Relaxed structures from a DFT study of CO adsorbed on Ru(10-15) precovered with 8.9 O per nm²

They can include metastable forms and reference structures, such as a clean host or a free molecule. Learned potentials proposed many of the starting structures, and made any amorphous part.

A slab (CO13Ru80), relaxed in rev-vdW-DF2 with the first 40 atoms held:
94
Lattice="12.5651 0 0 -1.1695 10.7792 0 0 0 22.5" pbc="T T F"
Ru 6.883 0.747 6
Ru 6.591 3.442 6
Ru 6.299 6.136 6
Ru 6.006 8.831 6
Ru 0.308 0.034 6.134
Ru 0.016 2.728 6.134
Ru -0.276 5.423 6.134
Ru -0.569 8.118 6.134
Ru 4.544 1.856 6.804
Ru 4.252 4.551 6.804
Ru 3.96 7.246 6.804
Ru 3.667 9.941 6.804
Ru 10.535 1.143 6.937
Ru 10.242 3.838 6.937
Ru 9.95 6.533 6.937
Ru 9.657 9.227 6.937
Ru 2.498 0.271 7.607
Ru 2.205 2.966 7.607
Ru 1.913 5.661 7.607
Ru 1.621 8.355 7.607
Ru 8.196 2.252 7.741
Ru 7.903 4.947 7.741
Ru 7.611 7.642 7.741
Ru 7.318 10.337 7.741
Ru 0.159 1.381 8.411
Ru -0.134 4.075 8.411
Ru -0.426 6.77 8.411
Ru -0.718 9.465 8.411
Ru 6.149 0.667 8.544
Ru 5.857 3.362 8.544
Ru 5.564 6.057 8.544
Ru 5.272 8.752 8.544
Ru 10.385 2.49 9.214
Ru 10.092 5.185 9.214
Ru 9.8 7.88 9.214
Ru 9.508 10.574 9.214
Ru 3.81 1.777 9.348
Ru 3.518 4.471 9.348
Ru 3.225 7.166 9.348
Ru 2.933 9.861 9.348
Ru 8.339 0.904 10.008
Ru 8.045 3.599 10.007
Ru 7.757 6.295 10.004
Ru 7.46 8.988 10.008
Ru 1.774 0.193 10.122
Ru 1.486 2.885 10.119
Ru 1.196 5.583 10.119
Ru 0.899 8.28 10.119
Ru 5.986 2.016 10.803
Ru 5.689 4.704 10.808
Ru 5.393 7.404 10.806
Ru 5.106 10.098 10.802
Ru 11.975 1.28 10.946
Ru 11.677 3.999 10.942
Ru 11.387 6.682 10.943
Ru 11.094 9.402 10.946
Ru 3.926 0.427 11.598
Ru 3.637 3.126 11.591
Ru 3.347 5.816 11.593
Ru 3.051 8.508 11.589
Ru 9.695 2.419 11.839
Ru 9.398 5.109 11.844
Ru 9.111 7.8 11.839
Ru 8.813 10.498 11.839
Ru 1.726 1.554 12.334
Ru 1.406 4.24 12.335
Ru 1.114 6.94 12.335
Ru 0.849 9.632 12.334
Ru 7.464 0.814 12.52
Ru 7.193 3.507 12.52
Ru 6.901 6.203 12.516
Ru 6.587 8.891 12.518
O 9.266 1.017 13.226
Ru 11.991 2.667 13.169
O 9.012 3.703 13.244
Ru 11.677 5.357 13.171
O 8.719 6.399 13.244
Ru 11.406 8.052 13.169
O 8.391 9.078 13.226
Ru 11.076 10.745 13.321
Ru 5.277 1.939 13.354
Ru 4.991 4.632 13.355
Ru 4.694 7.322 13.355
Ru 4.396 10.021 13.353
O 0.776 1.485 14.055
O 0.404 4.141 14.062
O 0.114 6.822 14.061
O -0.093 9.496 14.056
O 5.252 0.572 14.694
O 4.955 3.266 14.694
O 4.66 5.958 14.697
O 4.359 8.652 14.69
C 9.929 10.62 14.837
O 9.299 10.552 15.794

A slab (CO13Ru80), relaxed in rev-vdW-DF2 with the first 40 atoms held:
94
Lattice="12.5651 0 0 -1.1695 10.7792 0 0 0 22.5" pbc="T T F"
Ru 6.883 0.747 6
Ru 6.591 3.442 6
Ru 6.299 6.136 6
Ru 6.006 8.831 6
Ru 0.308 0.034 6.134
Ru 0.016 2.728 6.134
Ru -0.276 5.423 6.134
Ru -0.569 8.118 6.134
Ru 4.544 1.856 6.804
Ru 4.252 4.551 6.804
Ru 3.96 7.246 6.804
Ru 3.667 9.941 6.804
Ru 10.535 1.143 6.937
Ru 10.242 3.838 6.937
Ru 9.95 6.533 6.937
Ru 9.657 9.227 6.937
Ru 2.498 0.271 7.607
Ru 2.205 2.966 7.607
Ru 1.913 5.661 7.607
Ru 1.621 8.355 7.607
Ru 8.196 2.252 7.741
Ru 7.903 4.947 7.741
Ru 7.611 7.642 7.741
Ru 7.318 10.337 7.741
Ru 0.159 1.381 8.411
Ru -0.134 4.075 8.411
Ru -0.426 6.77 8.411
Ru -0.718 9.465 8.411
Ru 6.149 0.667 8.544
Ru 5.857 3.362 8.544
Ru 5.564 6.057 8.544
Ru 5.272 8.752 8.544
Ru 10.385 2.49 9.214
Ru 10.092 5.185 9.214
Ru 9.8 7.88 9.214
Ru 9.508 10.574 9.214
Ru 3.81 1.777 9.348
Ru 3.518 4.471 9.348
Ru 3.225 7.166 9.348
Ru 2.933 9.861 9.348
Ru 8.334 0.908 10
Ru 8.055 3.607 10.002
Ru 7.758 6.289 9.997
Ru 7.476 8.985 10.006
Ru 1.75 0.196 10.097
Ru 1.495 2.875 10.145
Ru 1.195 5.589 10.132
Ru 0.892 8.264 10.116
Ru 5.97 2.009 10.815
Ru 5.681 4.705 10.807
Ru 5.388 7.397 10.804
Ru 5.089 10.104 10.814
Ru 11.969 1.312 10.922
Ru 11.687 4.002 10.938
Ru 11.391 6.687 10.918
Ru 11.1 9.377 10.965
Ru 3.992 0.431 11.627
Ru 3.649 3.14 11.605
Ru 3.337 5.817 11.607
Ru 3.075 8.485 11.589
Ru 9.701 2.421 11.83
Ru 9.419 5.115 11.84
Ru 9.095 7.803 11.821
Ru 8.794 10.491 11.816
Ru 0.74 9.601 12.313
Ru 1.644 1.542 12.427
Ru 1.401 4.227 12.35
Ru 1.109 6.986 12.352
Ru 7.504 0.819 12.513
Ru 7.218 3.515 12.5
Ru 6.923 6.2 12.502
Ru 6.602 8.893 12.501
O 9.331 1.01 13.226
Ru 11.961 2.695 13.173
O 9.035 3.711 13.239
Ru 11.716 5.338 13.173
O 8.749 6.408 13.237
Ru 11.363 8.118 13.192
O 8.394 9.086 13.222
Ru 11.036 10.661 13.205
O 2.894 0.231 13.289
Ru 5.358 1.983 13.372
Ru 5.019 4.641 13.361
Ru 4.723 7.314 13.361
Ru 4.48 10 13.37
O 0.537 1.375 14.12
O 0.453 4.135 14.1
O 0.078 6.894 14.059
O 5.432 0.594 14.686
O 5.085 3.295 14.727
O 4.707 5.963 14.709
O 4.457 8.651 14.715
C 10.641 9.349 14.714
O 10.222 9.245 15.798

A slab (CO13Ru80), relaxed in rev-vdW-DF2 with the first 40 atoms held:
94
Lattice="12.5651 0 0 -1.1695 10.7792 0 0 0 22.5" pbc="T T F"
Ru 6.883 0.747 6
Ru 6.591 3.442 6
Ru 6.299 6.136 6
Ru 6.006 8.831 6
Ru 0.308 0.034 6.134
Ru 0.016 2.728 6.134
Ru -0.276 5.423 6.134
Ru -0.569 8.118 6.134
Ru 4.544 1.856 6.804
Ru 4.252 4.551 6.804
Ru 3.96 7.246 6.804
Ru 3.667 9.941 6.804
Ru 10.535 1.143 6.937
Ru 10.242 3.838 6.937
Ru 9.95 6.533 6.937
Ru 9.657 9.227 6.937
Ru 2.498 0.271 7.607
Ru 2.205 2.966 7.607
Ru 1.913 5.661 7.607
Ru 1.621 8.355 7.607
Ru 8.196 2.252 7.741
Ru 7.903 4.947 7.741
Ru 7.611 7.642 7.741
Ru 7.318 10.337 7.741
Ru 0.159 1.381 8.411
Ru -0.134 4.075 8.411
Ru -0.426 6.77 8.411
Ru -0.718 9.465 8.411
Ru 6.149 0.667 8.544
Ru 5.857 3.362 8.544
Ru 5.564 6.057 8.544
Ru 5.272 8.752 8.544
Ru 10.385 2.49 9.214
Ru 10.092 5.185 9.214
Ru 9.8 7.88 9.214
Ru 9.508 10.574 9.214
Ru 3.81 1.777 9.348
Ru 3.518 4.471 9.348
Ru 3.225 7.166 9.348
Ru 2.933 9.861 9.348
Ru 8.336 0.903 9.993
Ru 8.063 3.608 10.006
Ru 7.765 6.295 9.986
Ru 7.468 8.985 10.006
Ru 1.771 0.202 10.123
Ru 1.475 2.874 10.111
Ru 1.183 5.596 10.11
Ru 0.897 8.267 10.122
Ru 5.989 2.023 10.788
Ru 5.703 4.717 10.785
Ru 5.416 7.389 10.794
Ru 5.073 10.093 10.823
Ru 11.972 1.31 10.945
Ru 11.39 6.68 10.944
Ru 11.095 9.381 10.945
Ru 11.671 3.992 10.979
Ru 3.911 0.394 11.584
Ru 3.626 3.119 11.582
Ru 3.334 5.818 11.585
Ru 3.03 8.539 11.583
Ru 9.673 2.413 11.825
Ru 9.37 5.105 11.829
Ru 9.106 7.803 11.84
Ru 8.818 10.498 11.836
Ru 1.71 1.559 12.325
Ru 1.351 4.238 12.299
Ru 1.125 6.929 12.323
Ru 0.809 9.629 12.338
Ru 7.497 0.802 12.501
Ru 6.616 8.909 12.512
Ru 7.126 3.491 12.585
Ru 6.882 6.222 12.613
O 9.306 1.011 13.231
O 8.959 3.691 13.19
O 8.764 6.402 13.231
Ru 11.394 8.073 13.174
O 8.428 9.097 13.239
Ru 11.107 10.729 13.174
Ru 5.263 1.956 13.297
Ru 11.925 2.686 13.277
Ru 11.641 5.323 13.275
Ru 4.69 7.292 13.293
Ru 4.396 10.026 13.366
Ru 4.989 4.642 13.473
O 0.682 1.496 14.031
O 0.111 6.771 14.03
O -0.164 9.526 14.094
C 3.253 4.453 14.172
O 6.246 3.343 14.413
O 11.06 3.928 14.382
O 5.963 6.165 14.414
O 2.13 4.323 14.529
O 4.378 8.599 14.641
O 5.247 0.622 14.657

A slab (CO13Ru80), relaxed in rev-vdW-DF2 with the first 40 atoms held:
94
Lattice="12.5651 0 0 -1.1695 10.7792 0 0 0 22.5" pbc="T T F"
Ru 6.883 0.747 6
Ru 6.591 3.442 6
Ru 6.299 6.136 6
Ru 6.006 8.831 6
Ru 0.308 0.034 6.134
Ru 0.016 2.728 6.134
Ru -0.276 5.423 6.134
Ru -0.569 8.118 6.134
Ru 4.544 1.856 6.804
Ru 4.252 4.551 6.804
Ru 3.96 7.246 6.804
Ru 3.667 9.941 6.804
Ru 10.535 1.143 6.937
Ru 10.242 3.838 6.937
Ru 9.95 6.533 6.937
Ru 9.657 9.227 6.937
Ru 2.498 0.271 7.607
Ru 2.205 2.966 7.607
Ru 1.913 5.661 7.607
Ru 1.621 8.355 7.607
Ru 8.196 2.252 7.741
Ru 7.903 4.947 7.741
Ru 7.611 7.642 7.741
Ru 7.318 10.337 7.741
Ru 0.159 1.381 8.411
Ru -0.134 4.075 8.411
Ru -0.426 6.77 8.411
Ru -0.718 9.465 8.411
Ru 6.149 0.667 8.544
Ru 5.857 3.362 8.544
Ru 5.564 6.057 8.544
Ru 5.272 8.752 8.544
Ru 10.385 2.49 9.214
Ru 10.092 5.185 9.214
Ru 9.8 7.88 9.214
Ru 9.508 10.574 9.214
Ru 3.81 1.777 9.348
Ru 3.518 4.471 9.348
Ru 3.225 7.166 9.348
Ru 2.933 9.861 9.348
Ru 8.339 0.913 9.992
Ru 8.047 3.596 9.997
Ru 7.75 6.293 9.991
Ru 7.495 8.997 10.025
Ru 1.778 0.196 10.124
Ru 1.484 2.884 10.144
Ru 1.171 5.583 10.109
Ru 0.908 8.27 10.135
Ru 5.976 2.007 10.806
Ru 5.676 4.717 10.821
Ru 5.393 7.403 10.812
Ru 5.111 10.098 10.796
Ru 11.987 1.285 10.918
Ru 11.678 3.994 10.939
Ru 11.396 6.675 10.931
Ru 11.068 9.403 10.93
Ru 3.917 0.423 11.616
Ru 3.653 3.102 11.598
Ru 3.408 5.822 11.614
Ru 3.063 8.536 11.611
Ru 9.688 2.433 11.822
Ru 9.384 5.102 11.83
Ru 9.09 7.849 11.766
Ru 8.803 10.454 11.769
Ru 0.817 9.61 12.338
Ru 1.701 1.55 12.352
Ru 1.344 4.186 12.429
Ru 1.044 6.97 12.421
Ru 7.478 0.794 12.504
Ru 7.217 3.509 12.499
Ru 6.92 6.237 12.514
Ru 6.659 8.908 12.459
O 9.292 0.957 13.17
Ru 11.947 2.645 13.165
Ru 11.617 5.335 13.191
O 8.74 6.498 13.206
Ru 11.344 8.055 13.162
O 9.009 3.705 13.267
O 2.33 5.701 13.258
Ru 11.044 10.705 13.296
Ru 5.311 1.937 13.362
Ru 5.08 4.617 13.371
Ru 4.776 7.37 13.363
Ru 4.429 10.037 13.354
O 0.717 1.449 14.063
O -0.052 6.821 14.134
O -0.122 9.479 14.068
O 0.266 4.097 14.151
O 5.314 0.58 14.71
O 5.073 3.271 14.721
O 4.869 5.989 14.688
O 4.516 8.688 14.716
C 9.779 10.418 14.684
O 9.068 10.204 15.564

A slab (CO13Ru80), relaxed in rev-vdW-DF2 with the first 40 atoms held:
94
Lattice="12.5651 0 0 -1.1695 10.7792 0 0 0 22.5" pbc="T T F"
Ru 6.883 0.747 6
Ru 6.591 3.442 6
Ru 6.299 6.136 6
Ru 6.006 8.831 6
Ru 0.308 0.034 6.134
Ru 0.016 2.728 6.134
Ru -0.276 5.423 6.134
Ru -0.569 8.118 6.134
Ru 4.544 1.856 6.804
Ru 4.252 4.551 6.804
Ru 3.96 7.246 6.804
Ru 3.667 9.941 6.804
Ru 10.535 1.143 6.937
Ru 10.242 3.838 6.937
Ru 9.95 6.533 6.937
Ru 9.657 9.227 6.937
Ru 2.498 0.271 7.607
Ru 2.205 2.966 7.607
Ru 1.913 5.661 7.607
Ru 1.621 8.355 7.607
Ru 8.196 2.252 7.741
Ru 7.903 4.947 7.741
Ru 7.611 7.642 7.741
Ru 7.318 10.337 7.741
Ru 0.159 1.381 8.411
Ru -0.134 4.075 8.411
Ru -0.426 6.77 8.411
Ru -0.718 9.465 8.411
Ru 6.149 0.667 8.544
Ru 5.857 3.362 8.544
Ru 5.564 6.057 8.544
Ru 5.272 8.752 8.544
Ru 10.385 2.49 9.214
Ru 10.092 5.185 9.214
Ru 9.8 7.88 9.214
Ru 9.508 10.574 9.214
Ru 3.81 1.777 9.348
Ru 3.518 4.471 9.348
Ru 3.225 7.166 9.348
Ru 2.933 9.861 9.348
Ru 8.327 0.912 10.002
Ru 8.035 3.6 10.008
Ru 7.754 6.284 10
Ru 7.49 8.997 10.042
Ru 1.78 0.193 10.126
Ru 1.489 2.881 10.127
Ru 1.195 5.589 10.132
Ru 0.902 8.271 10.132
Ru 5.988 2.014 10.815
Ru 5.7 4.718 10.83
Ru 5.409 7.406 10.798
Ru 5.118 10.105 10.807
Ru 11.981 1.288 10.941
Ru 11.678 3.997 10.941
Ru 11.401 6.67 10.935
Ru 11.07 9.402 10.949
Ru 3.92 0.427 11.601
Ru 3.636 3.122 11.598
Ru 3.347 5.815 11.599
Ru 3.05 8.505 11.6
Ru 9.688 2.43 11.839
Ru 9.402 5.095 11.838
Ru 9.106 7.837 11.769
Ru 8.787 10.448 11.778
Ru 1.715 1.54 12.345
Ru 1.404 4.233 12.345
Ru 0.834 9.625 12.341
Ru 1.152 6.942 12.366
Ru 7.46 0.784 12.525
Ru 7.195 3.525 12.528
Ru 6.682 8.953 12.511
Ru 6.956 6.213 12.554
O 9.28 0.948 13.182
Ru 11.973 2.658 13.165
Ru 11.675 5.338 13.162
O 8.831 6.47 13.203
Ru 11.381 8.048 13.16
O 9.001 3.703 13.274
Ru 4.323 10.028 13.347
Ru 11.036 10.7 13.304
Ru 5.281 1.948 13.358
Ru 4.944 4.636 13.363
Ru 4.539 7.323 13.398
O 6.465 7.612 13.914
O 0.721 1.447 14.049
O 0.089 6.82 14.046
O 0.405 4.125 14.064
O -0.114 9.481 14.059
O 3.972 8.684 14.639
O 5.198 0.59 14.692
O 4.941 3.257 14.699
O 4.325 5.867 14.658
C 9.789 10.418 14.707
O 9.088 10.213 15.597

A slab (O12Ru80), relaxed in rev-vdW-DF2 with the first 40 atoms held:
92
Lattice="12.5651 0 0 -1.1695 10.7792 0 0 0 22.5" pbc="T T F"
Ru 6.883 0.747 6
Ru 6.591 3.442 6
Ru 6.299 6.136 6
Ru 6.006 8.831 6
Ru 0.308 0.034 6.134
Ru 0.016 2.728 6.134
Ru -0.276 5.423 6.134
Ru -0.569 8.118 6.134
Ru 4.544 1.856 6.804
Ru 4.252 4.551 6.804
Ru 3.96 7.246 6.804
Ru 3.667 9.941 6.804
Ru 10.535 1.143 6.937
Ru 10.242 3.838 6.937
Ru 9.95 6.533 6.937
Ru 9.657 9.227 6.937
Ru 2.498 0.271 7.607
Ru 2.205 2.966 7.607
Ru 1.913 5.661 7.607
Ru 1.621 8.355 7.607
Ru 8.196 2.252 7.741
Ru 7.903 4.947 7.741
Ru 7.611 7.642 7.741
Ru 7.318 10.337 7.741
Ru 0.159 1.381 8.411
Ru -0.134 4.075 8.411
Ru -0.426 6.77 8.411
Ru -0.718 9.465 8.411
Ru 6.149 0.667 8.544
Ru 5.857 3.362 8.544
Ru 5.564 6.057 8.544
Ru 5.272 8.752 8.544
Ru 10.385 2.49 9.214
Ru 10.092 5.185 9.214
Ru 9.8 7.88 9.214
Ru 9.508 10.574 9.214
Ru 3.81 1.777 9.348
Ru 3.518 4.471 9.348
Ru 3.225 7.166 9.348
Ru 2.933 9.861 9.348
Ru 8.338 0.904 10.008
Ru 8.046 3.599 10.008
Ru 7.754 6.294 10.008
Ru 7.461 8.989 10.008
Ru 1.78 0.194 10.123
Ru 1.488 2.889 10.122
Ru 1.196 5.583 10.122
Ru 0.903 8.278 10.122
Ru 5.984 2.013 10.806
Ru 5.691 4.708 10.806
Ru 5.399 7.403 10.806
Ru 5.107 10.097 10.807
Ru 11.971 1.299 10.941
Ru 11.679 3.993 10.941
Ru 11.386 6.689 10.941
Ru 11.094 9.383 10.941
Ru 3.928 0.427 11.596
Ru 3.636 3.122 11.598
Ru 3.344 5.816 11.598
Ru 3.051 8.511 11.597
Ru 9.688 2.414 11.841
Ru 9.396 5.108 11.842
Ru 9.104 7.803 11.841
Ru 8.811 10.498 11.841
Ru 1.702 1.548 12.335
Ru 1.408 4.243 12.335
Ru 1.116 6.937 12.335
Ru 0.825 9.632 12.335
Ru 7.483 0.813 12.52
Ru 7.192 3.507 12.519
Ru 6.901 6.202 12.518
Ru 6.606 8.897 12.521
O 9.304 1.009 13.243
Ru 11.967 2.662 13.165
O 9.013 3.704 13.244
Ru 11.675 5.357 13.165
O 8.721 6.399 13.244
Ru 11.383 8.052 13.164
O 8.427 9.094 13.243
Ru 11.091 10.746 13.165
Ru 5.28 1.937 13.354
Ru 4.99 4.632 13.354
Ru 4.697 7.326 13.354
Ru 4.403 10.021 13.354
O 0.692 1.439 14.054
O 0.398 4.133 14.055
O 0.105 6.828 14.055
O -0.185 9.523 14.054
O 5.239 0.569 14.692
O 4.953 3.265 14.693
O 4.667 5.96 14.694
O 4.369 8.654 14.692
